Relaxed point defects in Ca2LaRuO6 (Pc)

Each is one defect in a periodic cell, named by the atoms that it adds and removes. Nearby atoms may have rearranged, and its site needn't be the most stable one. Unless it was free, the lattice is the bulk crystal's, which may come from another functional.

One O vacancy (Ca16La8O47Ru8, net moment 2 μB), relaxed in r2SCAN:
79
Lattice="0.0285 5.8534 8.0659 0.0285 -5.8534 8.0659 11.1502 0 -16.1331" pbc="T T T"
O 10.62 -1.686 -11.921
Ca 8.462 1.448 -10.115
O 9.751 -0.349 -9.674
O 10.316 2.706 -9.652
O 10.284 -3.18 -9.512
La 8.521 -1.775 -8.124
Ca 11.136 1.198 -7.979
O 7.851 1.725 -7.923
O 9.477 -0.134 -6.612
O 10.094 -3.327 -6.454
O 10.051 2.556 -6.462
Ru 8.472 -4.379 -6.083
Ru 8.469 1.47 -6.079
Ca 5.676 -1.442 -6.036
O 6.89 0.405 -5.682
O 7.523 -2.74 -5.554
O 7.503 3.096 -5.554
O 9.089 -4.678 -4.238
O 9.065 1.193 -4.222
La 5.764 1.795 -4.075
O 10.689 -1.677 -3.963
Ca 8.415 -1.109 -4.022
Ca 8.361 4.748 -4.044
O 5.014 -1.724 -3.869
O 6.678 0.148 -2.588
O 7.263 -2.522 -2.476
O 7.324 3.37 -2.417
Ru 5.69 -1.454 -2.053
Ca 8.481 1.434 -2.017
Ca 2.884 1.47 -2.047
Ru 5.709 4.405 -2.049
O 9.69 -0.433 -1.705
O 4.122 -0.373 -1.611
O 4.749 2.742 -1.559
O 4.715 -3.092 -1.503
O 6.319 -1.159 -0.214
O 6.258 4.673 -0.176
La 8.612 -1.793 -0.073
Ca 5.621 -4.729 0.024
La 2.939 -1.74 -0.039
Ca 5.584 1.129 0.01
O 2.287 1.687 0.131
O 7.85 1.743 0.161
O 9.474 -0.142 1.444
O 4.486 -3.315 1.576
O 3.862 -0.197 1.569
O 4.528 2.502 1.607
Ru 2.898 -4.378 1.966
Ca 0.079 -1.414 2.035
Ca 5.742 -1.45 1.955
Ru 2.88 1.459 2.008
O 6.927 0.411 2.405
O 1.915 -2.744 2.468
O 1.26 0.423 2.454
O 1.924 3.124 2.475
O 3.491 -4.642 3.824
Ca 2.964 -1.183 3.867
O 3.401 1.16 3.916
La 0.145 1.914 3.916
La 5.733 1.772 3.972
Ca 2.781 4.754 4.031
O 5.163 -1.702 4.15
O 6.714 0.177 5.511
O 1.766 -2.4 5.556
O 1.705 3.304 5.594
Ru 0.125 -1.469 6.032
Ru 0.12 4.389 5.996
Ca 2.978 1.478 6.076
O 4.136 -0.396 6.41
O 0.854 -1.01 7.789
O 0.665 4.64 7.881
La 3.091 -1.831 8.032
Ca 0.038 -4.762 8.091
O 2.283 1.746 8.203
O 3.919 -0.14 9.537
Ca 0.154 -1.402 9.975
O 1.335 0.432 10.458
La 0.2 1.781 12.064
O 1.156 0.169 13.572
